Relaxed structures from a DFT study of Hf(cyclo[CCHCHCHCH])Cl3 adsorbed on Hf/N-terminated HfN(100)

They can include metastable forms and reference structures, such as a clean host or a free molecule. Learned potentials proposed many of the starting structures, and made any amorphous part.

A slab (C5Cl3H4Hf41N40), relaxed in rev-vdW-DF2 with the first 40 atoms held:
93
Lattice="10.1277 0 0 0 10.1277 0 0 0 25" pbc="T T F"
N 0.01 0 6
Hf 5.074 0 6
N 3.048 1.013 6
Hf 8.112 1.013 6
Hf 1.023 2.026 6
N 6.087 2.026 6
Hf 4.061 3.038 6
N 9.125 3.038 6
N 2.035 4.051 6
Hf 7.099 4.051 6
Hf 0.01 5.064 6
N 5.074 5.064 6
Hf 3.048 6.077 6
N 8.112 6.077 6
N 1.023 7.089 6
Hf 6.087 7.089 6
N 4.061 8.102 6
Hf 9.125 8.102 6
Hf 2.035 9.115 6
N 7.099 9.115 6
Hf 0.01 0 8.265
N 5.074 0 8.265
Hf 3.048 1.013 8.265
N 8.112 1.013 8.265
N 1.023 2.026 8.265
Hf 6.087 2.026 8.265
N 4.061 3.038 8.265
Hf 9.125 3.038 8.265
Hf 2.035 4.051 8.265
N 7.099 4.051 8.265
N 0.01 5.064 8.265
Hf 5.074 5.064 8.265
N 3.048 6.077 8.265
Hf 8.112 6.077 8.265
Hf 1.023 7.089 8.265
N 6.087 7.089 8.265
Hf 4.061 8.102 8.265
N 9.125 8.102 8.265
N 2.035 9.115 8.265
Hf 7.099 9.115 8.265
Hf 5.112 0.018 10.525
Hf 0.988 2.014 10.512
Hf 4.082 3.025 10.51
Hf 7.104 4.009 10.526
Hf 10.124 5.051 10.51
Hf 3.048 6.078 10.515
Hf 6.095 7.104 10.512
Hf 9.116 8.139 10.512
Hf 2.023 9.126 10.514
N 0.009 0.003 10.571
N 3.044 1.015 10.566
N 6.086 2.023 10.553
N 9.122 3.039 10.57
N 2.037 4.041 10.56
N 5.08 5.065 10.564
N 8.111 6.076 10.566
N 1.011 7.091 10.562
N 4.065 8.112 10.562
N 7.102 9.116 10.572
Hf 8.104 1.018 10.7
Hf 3.045 1.013 12.698
Hf 2.041 4.059 12.693
Hf 5.063 5.075 12.701
Hf 8.113 6.08 12.694
Hf 1.034 7.08 12.695
Hf 4.05 8.094 12.696
N 1.048 2.027 12.762
N 4.018 3.056 12.771
Hf 9.154 3.074 12.84
N 7.091 4.079 12.811
N 0.02 5.093 12.788
N 3.047 6.075 12.849
N 6.078 7.063 12.787
N 9.145 8.082 12.763
N 2.062 9.104 12.8
Hf 7.089 9.072 12.84
Hf 0.046 10.11 12.842
N 5.049 10.116 12.812
Hf 6.023 2.058 12.91
N 8.115 1.011 12.999
Hf 7.999 1.074 15.215
C 5.883 2.133 15.18
Cl 9.621 3.104 15.361
Cl 7.343 8.685 15.364
Cl 0.192 10.039 15.432
H 5.131 0.085 15.695
H 7.073 3.965 15.681
C 5.685 0.97 16
C 6.698 2.993 15.993
C 6.395 1.094 17.229
C 7.027 2.358 17.224
H 6.447 0.353 18.025
H 7.654 2.767 18.015

A slab (C5Cl3H4Hf41N40), relaxed in rev-vdW-DF2 with the first 40 atoms held:
93
Lattice="10.1277 0 0 0 10.1277 0 0 0 25" pbc="T T F"
N 0.01 0 6
Hf 5.074 0 6
N 3.048 1.013 6
Hf 8.112 1.013 6
Hf 1.023 2.026 6
N 6.087 2.026 6
Hf 4.061 3.038 6
N 9.125 3.038 6
N 2.035 4.051 6
Hf 7.099 4.051 6
Hf 0.01 5.064 6
N 5.074 5.064 6
Hf 3.048 6.077 6
N 8.112 6.077 6
N 1.023 7.089 6
Hf 6.087 7.089 6
N 4.061 8.102 6
Hf 9.125 8.102 6
Hf 2.035 9.115 6
N 7.099 9.115 6
Hf 0.01 0 8.265
N 5.074 0 8.265
Hf 3.048 1.013 8.265
N 8.112 1.013 8.265
N 1.023 2.026 8.265
Hf 6.087 2.026 8.265
N 4.061 3.038 8.265
Hf 9.125 3.038 8.265
Hf 2.035 4.051 8.265
N 7.099 4.051 8.265
N 0.01 5.064 8.265
Hf 5.074 5.064 8.265
N 3.048 6.077 8.265
Hf 8.112 6.077 8.265
Hf 1.023 7.089 8.265
N 6.087 7.089 8.265
Hf 4.061 8.102 8.265
N 9.125 8.102 8.265
N 2.035 9.115 8.265
Hf 7.099 9.115 8.265
Hf 5.077 0.012 10.519
Hf 8.108 1.033 10.503
Hf 1.017 2.036 10.485
N 9.122 3.041 10.54
Hf 4.08 3.051 10.527
Hf 10.119 5.058 10.505
Hf 3.062 6.058 10.526
Hf 6.091 7.058 10.521
Hf 9.121 8.098 10.52
Hf 2.034 9.118 10.524
N 0.007 0.006 10.594
N 3.048 1.021 10.578
N 6.086 2.022 10.569
N 2.034 4.051 10.607
N 5.069 5.06 10.59
N 8.114 6.079 10.565
N 1.026 7.085 10.572
N 4.064 8.098 10.569
N 7.099 9.112 10.567
Hf 7.097 4.051 10.668
Hf 3.033 1.008 12.724
N 8.103 0.979 12.732
N 1.051 2.013 12.666
N 0.032 5.096 12.73
Hf 1.032 7.108 12.702
Hf 4.056 8.111 12.702
Hf 7.099 9.104 12.694
Hf 0.02 0.037 12.778
Hf 6.084 1.979 12.826
N 4.044 3.026 12.8
Hf 9.183 3.009 12.806
Hf 2 4.019 12.792
N 3.024 6.075 12.824
Hf 8.145 6.099 12.822
N 6.082 7.104 12.8
N 9.138 8.14 12.806
N 2.036 9.116 12.845
N 5.062 10.099 12.804
N 7.112 4.04 12.896
Hf 5.043 5.072 12.869
Hf 7.337 3.937 15.013
C 9.392 2.918 15.166
C 9.696 1.496 15.321
C 0.581 3.541 15.306
H 8.926 0.725 15.419
Cl 6.152 1.784 15.441
H 0.727 4.621 15.395
Cl 8.347 6.178 15.436
Cl 5.035 5.08 15.473
C 0.941 1.302 15.603
C 1.572 2.572 15.593
H 1.406 0.358 15.896
H 2.606 2.781 15.875
